Relaxed structures from a DFT study of cyclo[CCH(O)CH2CH2CHCH] adsorbed on Ru(10-11)

They can include metastable forms and reference structures, such as a clean host or a free molecule. Learned potentials proposed many of the starting structures, and made any amorphous part.

A slab (C6H7ORu56), relaxed in rev-vdW-DF2 with the first 28 atoms held:
70
Lattice="9.7555 0 0 -4.8777 9.4871 0 0 0 25" pbc="T T F"
Ru 3.493 0 6
Ru 8.371 1.355 6
Ru 3.493 2.711 6
Ru -1.385 4.066 6
Ru 3.493 5.421 6
Ru -1.385 6.777 6
Ru 3.493 8.132 6
Ru 0.866 0 6.343
Ru 5.743 1.355 6.343
Ru 0.866 2.711 6.343
Ru 5.744 4.066 6.343
Ru 0.866 5.421 6.343
Ru 5.744 6.777 6.343
Ru 0.866 8.132 6.343
Ru 7.241 0 8.058
Ru 2.363 1.355 8.058
Ru 7.241 2.711 8.058
Ru 2.363 4.066 8.058
Ru -2.515 5.421 8.058
Ru 2.363 6.777 8.058
Ru -2.515 8.132 8.058
Ru 4.614 0 8.401
Ru -0.264 1.355 8.401
Ru 4.614 2.711 8.401
Ru -0.264 4.066 8.401
Ru 4.614 5.421 8.401
Ru -0.264 6.777 8.401
Ru 4.614 8.132 8.401
Ru 1.218 0.002 10.149
Ru 6.111 4.07 10.132
Ru 1.224 5.443 10.139
Ru 1.224 8.126 10.126
Ru 6.101 1.359 10.152
Ru 1.224 2.726 10.152
Ru 6.097 6.788 10.161
Ru 3.46 1.36 10.483
Ru 8.358 2.713 10.481
Ru 3.476 4.071 10.476
Ru -1.408 5.425 10.475
Ru 3.475 6.777 10.5
Ru -1.416 8.142 10.477
Ru 3.47 9.481 10.495
Ru 5.035 0.005 12.14
Ru 0.135 1.372 12.131
Ru 5.021 2.7 12.12
Ru 0.099 4.067 12.144
Ru 0.135 6.795 12.135
Ru 5 5.406 12.21
Ru 5.019 8.139 12.192
Ru 2.36 0.004 12.419
Ru 7.223 1.387 12.421
Ru 2.354 2.692 12.425
Ru 7.232 4.06 12.427
Ru -2.487 6.777 12.438
Ru 2.321 8.179 12.519
Ru 2.305 5.426 12.599
O 3.881 8.027 13.91
C 3.975 5.581 13.951
H 3.267 3.488 14.422
C 3.024 4.573 14.398
C 1.738 5.106 14.752
C 4.048 6.871 14.757
H 0.933 4.385 14.93
H 1.107 7.187 14.944
H 5.071 6.961 15.173
C 1.65 6.415 15.519
C 3.042 6.91 15.91
H 3.004 7.935 16.311
H 1.047 6.246 16.429
H 3.443 6.26 16.705

A slab (C6H7ORu56), relaxed in rev-vdW-DF2 with the first 28 atoms held:
70
Lattice="9.7555 0 0 -4.8777 9.4871 0 0 0 25" pbc="T T F"
Ru 3.493 0 6
Ru 8.371 1.355 6
Ru 3.493 2.711 6
Ru -1.385 4.066 6
Ru 3.493 5.421 6
Ru -1.385 6.777 6
Ru 3.493 8.132 6
Ru 0.866 0 6.343
Ru 5.743 1.355 6.343
Ru 0.866 2.711 6.343
Ru 5.744 4.066 6.343
Ru 0.866 5.421 6.343
Ru 5.744 6.777 6.343
Ru 0.866 8.132 6.343
Ru 7.241 0 8.058
Ru 2.363 1.355 8.058
Ru 7.241 2.711 8.058
Ru 2.363 4.066 8.058
Ru -2.515 5.421 8.058
Ru 2.363 6.777 8.058
Ru -2.515 8.132 8.058
Ru 4.614 0 8.401
Ru -0.264 1.355 8.401
Ru 4.614 2.711 8.401
Ru -0.264 4.066 8.401
Ru 4.614 5.421 8.401
Ru -0.264 6.777 8.401
Ru 4.614 8.132 8.401
Ru 6.1 1.348 10.124
Ru 1.218 5.436 10.145
Ru 1.211 8.149 10.091
Ru 1.22 0.016 10.167
Ru 1.212 2.71 10.151
Ru 6.088 4.07 10.154
Ru 6.104 6.782 10.154
Ru 3.463 1.36 10.494
Ru 8.342 2.708 10.495
Ru 3.461 4.064 10.48
Ru -1.408 5.416 10.473
Ru 3.47 6.793 10.499
Ru -1.41 8.137 10.475
Ru 3.485 9.472 10.507
Ru 5.046 2.7 12.143
Ru 0.134 4.087 12.132
Ru 4.996 5.389 12.141
Ru 0.15 6.793 12.138
Ru 0.197 9.475 12.132
Ru 0.11 1.382 12.177
Ru 5.052 8.132 12.278
Ru 2.357 2.739 12.414
Ru 7.227 4.089 12.414
Ru 2.318 5.406 12.413
Ru 2.428 0.056 12.457
Ru 7.205 1.399 12.536
Ru -2.466 6.751 12.452
Ru 2.321 8.104 12.542
O 8.728 1.272 13.941
C 3.741 8.315 13.972
C 4.719 7.26 14.183
C -3.652 7.712 14.244
H 4.453 6.194 14.318
H 2.021 0.352 14.371
H -2.916 6.873 14.456
C 8.778 0.103 14.78
C -3.332 9 14.986
H 7.911 0.196 15.465
C 0.293 0.106 15.646
H -2.558 8.801 15.745
H 0.482 1.135 15.987
H 4.95 8.985 16.54

A slab (C6H7ORu56), relaxed in rev-vdW-DF2 with the first 28 atoms held:
70
Lattice="9.7555 0 0 -4.8777 9.4871 0 0 0 25" pbc="T T F"
Ru 3.493 0 6
Ru 8.371 1.355 6
Ru 3.493 2.711 6
Ru -1.385 4.066 6
Ru 3.493 5.421 6
Ru -1.385 6.777 6
Ru 3.493 8.132 6
Ru 0.866 0 6.343
Ru 5.743 1.355 6.343
Ru 0.866 2.711 6.343
Ru 5.744 4.066 6.343
Ru 0.866 5.421 6.343
Ru 5.744 6.777 6.343
Ru 0.866 8.132 6.343
Ru 7.241 0 8.058
Ru 2.363 1.355 8.058
Ru 7.241 2.711 8.058
Ru 2.363 4.066 8.058
Ru -2.515 5.421 8.058
Ru 2.363 6.777 8.058
Ru -2.515 8.132 8.058
Ru 4.614 0 8.401
Ru -0.264 1.355 8.401
Ru 4.614 2.711 8.401
Ru -0.264 4.066 8.401
Ru 4.614 5.421 8.401
Ru -0.264 6.777 8.401
Ru 4.614 8.132 8.401
Ru 6.088 1.37 10.143
Ru 6.084 4.086 10.1
Ru 6.092 6.776 10.14
Ru 1.216 0.009 10.166
Ru 1.245 2.701 10.161
Ru 1.228 5.452 10.159
Ru 1.216 8.133 10.152
Ru 8.342 0.005 10.488
Ru 3.467 1.35 10.471
Ru 8.345 2.71 10.473
Ru 3.469 4.069 10.481
Ru -1.409 5.435 10.469
Ru 3.465 6.784 10.499
Ru -1.41 8.129 10.507
Ru 4.995 0.024 12.139
Ru 5.01 2.728 12.143
Ru 0.095 4.088 12.075
Ru 5.092 5.401 12.141
Ru 0.133 1.351 12.177
Ru 0.116 6.783 12.185
Ru 5.051 8.12 12.154
Ru 2.352 0.017 12.43
Ru 7.189 1.34 12.411
Ru 2.419 5.456 12.444
Ru 2.351 8.158 12.417
Ru 2.381 2.768 12.537
Ru 7.231 4.012 12.551
Ru -2.518 6.804 12.561
C -0.956 4.101 13.892
C 0.036 3.049 14.031
O -0.957 6.551 13.963
H -0.335 1.983 14.111
H 1.989 5.528 14.29
C 1.416 3.312 14.459
C -0.864 5.339 14.758
C 1.646 4.709 15.019
H 1.878 2.51 15.06
H -1.749 5.371 15.424
H 2.479 4.692 15.736
C 0.387 5.325 15.656
H 0.59 6.353 15.995
H 0.135 4.727 16.549

A slab (C6H7ORu56), relaxed in rev-vdW-DF2 with the first 28 atoms held:
70
Lattice="9.7555 0 0 -4.8777 9.4871 0 0 0 25" pbc="T T F"
Ru 3.493 0 6
Ru 8.371 1.355 6
Ru 3.493 2.711 6
Ru -1.385 4.066 6
Ru 3.493 5.421 6
Ru -1.385 6.777 6
Ru 3.493 8.132 6
Ru 0.866 0 6.343
Ru 5.743 1.355 6.343
Ru 0.866 2.711 6.343
Ru 5.744 4.066 6.343
Ru 0.866 5.421 6.343
Ru 5.744 6.777 6.343
Ru 0.866 8.132 6.343
Ru 7.241 0 8.058
Ru 2.363 1.355 8.058
Ru 7.241 2.711 8.058
Ru 2.363 4.066 8.058
Ru -2.515 5.421 8.058
Ru 2.363 6.777 8.058
Ru -2.515 8.132 8.058
Ru 4.614 0 8.401
Ru -0.264 1.355 8.401
Ru 4.614 2.711 8.401
Ru -0.264 4.066 8.401
Ru 4.614 5.421 8.401
Ru -0.264 6.777 8.401
Ru 4.614 8.132 8.401
Ru 6.098 1.362 10.145
Ru 1.242 2.735 10.141
Ru 6.115 6.78 10.123
Ru 6.081 4.072 10.157
Ru 1.218 5.428 10.159
Ru 1.227 8.141 10.155
Ru -3.627 9.471 10.155
Ru 3.485 1.371 10.489
Ru 8.337 2.72 10.472
Ru 3.464 4.074 10.504
Ru -1.404 5.425 10.492
Ru 3.482 6.796 10.507
Ru -1.405 8.13 10.471
Ru 3.478 9.468 10.469
Ru 0.071 1.334 12.04
Ru 5.016 0.008 12.134
Ru 0.123 4.078 12.143
Ru 0.128 6.782 12.144
Ru 5.016 2.723 12.159
Ru 5.006 5.432 12.152
Ru 5.039 8.195 12.243
Ru 7.217 4.101 12.425
Ru 2.344 5.423 12.435
Ru -2.535 6.789 12.416
Ru 2.441 0.042 12.48
Ru 2.341 2.679 12.495
Ru 2.357 8.108 12.47
Ru 7.252 1.4 12.561
C 9.52 0.129 13.746
C 8.085 0.049 14.062
O 1.964 1.172 14.133
H 2.735 8.497 14.312
H 0.11 2.879 14.408
C 0.674 0.846 14.733
C 7.44 1.143 14.749
H 6.437 0.951 15.147
C 0.019 2.144 15.238
H 0.911 0.18 15.59
C 8.298 2.025 15.634
H 7.863 3.035 15.718
H 0.608 2.548 16.078
H 8.233 1.587 16.651

A slab (C6H7ORu56), relaxed in rev-vdW-DF2 with the first 28 atoms held:
70
Lattice="9.7555 0 0 -4.8777 9.4871 0 0 0 25" pbc="T T F"
Ru 3.493 0 6
Ru 8.371 1.355 6
Ru 3.493 2.711 6
Ru -1.385 4.066 6
Ru 3.493 5.421 6
Ru -1.385 6.777 6
Ru 3.493 8.132 6
Ru 0.866 0 6.343
Ru 5.743 1.355 6.343
Ru 0.866 2.711 6.343
Ru 5.744 4.066 6.343
Ru 0.866 5.421 6.343
Ru 5.744 6.777 6.343
Ru 0.866 8.132 6.343
Ru 7.241 0 8.058
Ru 2.363 1.355 8.058
Ru 7.241 2.711 8.058
Ru 2.363 4.066 8.058
Ru -2.515 5.421 8.058
Ru 2.363 6.777 8.058
Ru -2.515 8.132 8.058
Ru 4.614 0 8.401
Ru -0.264 1.355 8.401
Ru 4.614 2.711 8.401
Ru -0.264 4.066 8.401
Ru 4.614 5.421 8.401
Ru -0.264 6.777 8.401
Ru 4.614 8.132 8.401
Ru 6.095 1.363 10.146
Ru 1.222 2.727 10.147
Ru 6.107 4.051 10.146
Ru 1.206 5.415 10.11
Ru 1.207 8.133 10.141
Ru 1.219 0.01 10.166
Ru 6.124 6.801 10.161
Ru 8.342 0.008 10.48
Ru 3.467 1.367 10.5
Ru 8.346 2.709 10.489
Ru 3.467 4.072 10.468
Ru -1.414 5.422 10.49
Ru 3.463 6.791 10.473
Ru -1.413 8.141 10.479
Ru 0.201 4.095 12.146
Ru 4.987 5.416 12.074
Ru 0.131 6.762 12.148
Ru 0.121 9.474 12.138
Ru 0.178 1.38 12.154
Ru 4.983 2.707 12.163
Ru 5.004 8.154 12.162
Ru 2.356 0.005 12.432
Ru 7.233 1.343 12.413
Ru 7.285 4.028 12.432
Ru 2.303 8.155 12.406
Ru 2.359 2.716 12.571
Ru 2.366 5.479 12.566
Ru -2.497 6.738 12.563
C 3.99 5.425 13.888
O 3.95 2.981 13.956
C 4.87 6.576 13.989
H 4.353 7.6 13.98
H 6.285 3.588 14.344
C 6.222 6.515 14.543
C 4.259 4.181 14.715
H -3.174 7.482 14.932
C 5.727 4.078 15.187
H 3.584 4.168 15.594
C 6.419 5.39 15.552
H -2.267 5.198 15.73
H 5.798 3.354 16.014
H 6.009 5.759 16.515
